Relaxed structures from a DFT study of interstitial H in amorphous InGaZnO4

They can include metastable forms and reference structures, such as a clean host or a free molecule. Learned potentials proposed many of the starting structures, and made any amorphous part.

A periodic cell (Ga24HIn24O96Zn24, charge -1), relaxed in r2SCAN:
169
Lattice="12.8387 0 0 0 12.8387 0 0 0 12.8387" pbc="T T T"
O 2.434 6.044 0.137
O 12.625 9.306 0.161
In 12.684 12.594 0.153
In 6.588 12.209 0.342
O 6.71 3.786 0.461
O 9.819 6.521 0.467
O 7.129 9.994 0.546
Zn 3.112 10.51 0.496
Zn 11.396 2.795 0.59
O 9.939 9.684 0.603
In 1.661 2.353 0.746
In 0.834 7.599 0.685
In 8.501 8.178 0.717
Ga 5.258 2.764 0.868
Zn 9.416 11.549 0.877
O 2.753 8.53 1.008
O 5.488 0.986 1.115
O 4.962 6.205 1.08
O 1.512 11.61 1.27
O 4.81 11.17 1.395
O 12.665 1.528 1.539
Zn 8.423 3.632 1.52
Ga 3.415 5.212 1.593
O 11.23 11.914 1.564
Zn 11.643 9.984 1.743
Zn 10.908 5.961 1.989
O 7.985 12.287 1.971
O 1.917 4.002 2.085
O 10.571 3.997 2.104
Zn 4.279 12.798 2.246
O 2.678 1.185 2.319
O 12.757 6.646 2.315
O 4.598 3.676 2.428
In 6.229 9.932 2.488
O 7.617 8.216 2.63
Zn 6.06 6.749 2.696
O 7.587 5.241 2.792
Zn 11.703 0.446 2.916
O 7.569 2.362 2.874
Ga 3.093 8.146 2.851
Ga 1.744 12.426 2.876
O 2.844 6.308 3.059
Ga 8.314 0.737 3.237
O 4.871 8.453 3.186
O 1.691 9.084 3.539
O 10.145 1.38 3.6
In 3.01 2.8 3.6
In 0.781 5.153 3.617
O 10.079 6.728 3.561
O 11.337 9.365 3.558
In 6.296 3.81 3.701
Zn 9.321 8.468 3.723
Ga 10.671 3.189 3.76
Zn 12.816 8.128 3.798
O 3.231 11.871 3.886
O 0.38 12.783 3.999
Ga 8.743 5.694 4.169
O 12.349 3.592 4.415
O 5.38 5.725 4.353
O 6.098 10.601 4.438
O 9.318 4.009 4.746
O 4.425 1.943 4.845
O 2.381 4.341 4.813
O 8.258 12.645 4.822
Ga 3.575 5.779 4.939
Zn 2.284 10.266 4.921
O 0.123 6.648 4.989
Zn 5.07 9.019 5.168
O 9.008 9.521 5.249
Zn 4.215 12.836 5.314
O 3.431 7.516 5.478
In 10.968 10.126 5.54
Zn 9.787 0.653 5.731
Ga 7.11 11.471 5.691
O 6.698 3.756 5.763
O 8.172 6.381 5.783
O 11.061 12.126 5.909
O 0.625 10.397 6.046
In 0.249 12.448 6.057
Ga 8.463 3.302 6.24
O 3.694 10.084 6.287
O 10.552 2.384 6.419
In 6.153 6.096 6.414
O 5.851 12.758 6.399
In 12.438 3.208 6.521
In 4.8 3.019 6.591
O 6.13 8.193 6.563
O 4.202 5.039 6.714
Zn 8.042 8.728 6.716
O 2.712 12.678 6.654
Ga 12.824 6.465 6.755
O 0.548 1.436 6.945
O 8.353 1.552 7.006
O 0.777 4.798 7.097
Zn 9.323 6.068 7.349
In 3.09 8.243 7.347
O 11.403 9.156 7.306
O 7.434 10.606 7.317
O 0.966 7.766 7.636
Ga 6.782 0.861 7.684
O 11.244 6.034 7.651
Ga 3.198 11.252 7.738
O 3.102 2.666 7.789
O 8.687 4.242 7.838
Ga 2.116 1.18 7.862
Ga 0.277 9.677 7.882
O 5.953 2.434 8.198
In 2.469 4.6 8.266
O 8.871 7.735 8.283
Zn 5.963 9.766 8.27
O 12.632 11.597 8.44
In 9.901 2.263 8.467
O 2.125 9.909 8.495
O 6.189 5.927 8.587
O 11.77 3.263 8.802
O 2.957 6.542 8.794
H 0.637 12 8.832
O 4.585 8.531 8.92
Zn 10.519 8.731 8.958
O 4.564 11.197 8.955
Ga 11.708 5.063 9.162
O 1.975 12.724 9.159
O 7.103 0.094 9.298
In 6.982 3.958 9.296
Ga 4.728 6.736 9.382
O 10.18 0.443 9.511
Ga 1.128 7.507 9.595
O 0.52 5.748 9.69
O 12.687 8.917 9.729
Ga 11.291 11.856 9.732
O 10.011 10.507 9.859
Zn 5.335 12.642 10.035
O 8.638 2.707 10.111
O 7.141 9.368 10.076
In 8.084 11.309 10.078
In 8.056 7.402 10.18
Zn 3.582 9.789 10.217
O 2.445 3.81 10.28
In 0.051 2.085 10.562
O 10.609 5.21 10.611
O 4.045 1.036 10.744
O 5.473 3.829 10.743
O 7.769 5.389 10.793
Ga 3.935 2.907 10.94
O 10.079 8.019 10.88
Ga 2.545 12.786 10.91
O 2.066 8.128 11.099
O 4.595 6.478 11.166
Zn 0.796 9.885 11.279
O 12.154 11.342 11.316
In 9.42 1.256 11.441
Zn 9.16 4.185 11.392
O 2.496 11.016 11.443
O 6.095 11.399 11.351
In 1.243 5.041 11.568
Zn 10.917 9.685 11.717
Ga 10.862 6.607 11.786
Ga 6.247 9.452 11.791
O 11.442 1.229 11.919
O 4.458 9.168 11.937
O 1.423 0.897 11.999
O 8.574 12.317 12.035
O 7.074 7.621 12.116
In 6.109 5.463 12.195
O 12.6 6.433 12.22
O 0.228 3.424 12.331
Ga 3.552 7.547 12.29
O 9.462 2.923 12.812
O 3.629 3.094 12.804

A periodic cell (Ga24HIn24O96Zn24, charge -1), relaxed in HSE06:
169
Lattice="12.8387 0 0 0 12.8387 0 0 0 12.8387" pbc="T T T"
O 2.44 6.036 0.112
O 12.635 9.272 0.167
In 12.696 12.605 0.163
In 6.593 12.214 0.371
O 6.713 3.794 0.47
O 9.851 6.565 0.468
Zn 3.094 10.507 0.51
Zn 11.423 2.796 0.571
O 9.937 9.703 0.6
O 7.124 10.008 0.565
In 1.674 2.351 0.745
In 0.842 7.567 0.682
In 8.516 8.197 0.723
Ga 5.271 2.763 0.876
Zn 9.432 11.575 0.875
O 2.748 8.511 0.998
O 5.495 0.985 1.122
O 4.968 6.177 1.065
O 1.499 11.599 1.298
O 4.807 11.167 1.406
O 12.685 1.532 1.547
Zn 8.434 3.616 1.506
Ga 3.412 5.212 1.58
O 11.248 11.914 1.56
Zn 11.651 9.988 1.741
Zn 10.903 5.95 1.996
O 8.004 12.316 1.962
O 1.931 4.001 2.081
O 10.572 3.983 2.11
Zn 4.275 12.798 2.249
O 2.681 1.195 2.326
O 12.772 6.625 2.313
O 4.616 3.663 2.439
In 6.214 9.911 2.482
O 7.63 8.222 2.616
Zn 6.058 6.733 2.689
O 7.583 5.248 2.805
Ga 3.099 8.138 2.839
Zn 11.71 0.451 2.91
O 7.568 2.366 2.866
Ga 1.743 12.444 2.881
O 2.855 6.307 3.045
Ga 8.319 0.749 3.238
O 4.874 8.438 3.174
O 1.716 9.077 3.549
O 10.145 1.379 3.588
In 3.021 2.814 3.59
In 0.774 5.14 3.624
O 10.074 6.706 3.569
O 11.361 9.357 3.564
In 6.309 3.817 3.695
Zn 9.328 8.451 3.725
Ga 10.662 3.185 3.772
Zn 0.005 8.119 3.797
O 3.222 11.887 3.89
O 0.382 12.791 4.001
Ga 8.741 5.68 4.181
O 12.326 3.613 4.439
O 5.374 5.713 4.354
O 6.102 10.585 4.418
O 9.294 3.989 4.741
O 2.376 4.349 4.785
O 8.232 12.656 4.818
O 4.372 1.946 4.871
Ga 3.571 5.781 4.932
Zn 2.288 10.272 4.935
O 0.132 6.637 4.987
Zn 5.064 9.016 5.175
Zn 4.16 0.018 5.35
O 9.046 9.475 5.265
O 3.431 7.51 5.488
In 10.975 10.117 5.539
Zn 9.779 0.628 5.73
O 6.675 3.717 5.744
Ga 7.064 11.494 5.675
O 8.157 6.344 5.791
O 11.067 12.109 5.887
In 0.245 12.454 6.046
O 0.631 10.415 6.062
Ga 8.438 3.289 6.237
O 3.69 10.092 6.311
O 10.526 2.358 6.388
In 6.137 6.077 6.402
O 5.833 12.778 6.396
In 12.402 3.201 6.542
O 6.124 8.156 6.539
In 4.775 3.011 6.599
O 4.182 5.017 6.691
Zn 8.014 8.73 6.709
O 2.676 12.681 6.676
Ga 12.83 6.461 6.751
O 0.529 1.433 6.93
O 8.34 1.546 7.018
O 0.763 4.791 7.097
In 3.094 8.251 7.346
O 11.405 9.194 7.318
O 7.391 10.595 7.268
Zn 9.31 6.072 7.362
O 0.965 7.768 7.627
Ga 6.772 0.86 7.689
O 11.241 6.102 7.653
O 3.074 2.658 7.795
O 8.658 4.237 7.824
Ga 3.164 11.268 7.778
Ga 2.064 1.184 7.902
Ga 0.278 9.68 7.891
O 5.944 2.434 8.189
In 2.462 4.597 8.25
O 8.847 7.739 8.306
Zn 5.948 9.799 8.287
In 9.885 2.266 8.448
O 6.134 5.863 8.549
O 2.123 9.887 8.5
O 12.63 11.598 8.467
O 11.676 3.343 8.681
O 2.956 6.54 8.765
H 0.636 11.985 8.848
O 4.596 8.516 8.907
Zn 10.498 8.759 8.948
O 4.553 11.184 8.974
Ga 11.697 5.097 9.141
O 2.037 12.66 9.146
O 7.086 0.058 9.283
In 6.973 3.958 9.284
Ga 4.721 6.721 9.363
O 10.201 0.471 9.522
Ga 1.134 7.506 9.578
O 0.514 5.754 9.687
O 12.7 8.915 9.733
Ga 11.293 11.872 9.755
O 9.998 10.54 9.873
O 8.637 2.709 10.097
O 7.154 9.398 10.102
In 8.083 11.336 10.143
Zn 5.326 12.631 10.053
In 8.083 7.44 10.217
Zn 3.575 9.762 10.223
O 2.542 3.905 10.278
In 0.091 2.026 10.524
O 10.612 5.245 10.6
O 4.035 1.041 10.741
O 5.516 3.794 10.768
O 7.756 5.42 10.771
Ga 3.954 2.912 10.947
O 10.099 8.035 10.883
Ga 2.542 12.778 10.916
O 2.092 8.121 11.069
O 4.627 6.485 11.152
Zn 9.16 4.206 11.344
Zn 0.799 9.876 11.283
O 12.152 11.344 11.335
In 9.454 1.288 11.437
O 6.113 11.419 11.385
In 1.248 5.022 11.546
O 2.498 11.006 11.454
Zn 10.928 9.694 11.725
Ga 10.885 6.623 11.785
Ga 6.252 9.461 11.808
O 11.453 1.227 11.948
O 4.472 9.153 11.938
O 8.581 12.369 12.042
O 1.464 0.854 12.063
O 7.103 7.643 12.129
In 6.11 5.444 12.18
O 12.617 6.417 12.214
O 0.272 3.41 12.327
Ga 3.555 7.536 12.268
O 9.481 2.96 12.779
O 3.648 3.087 12.81
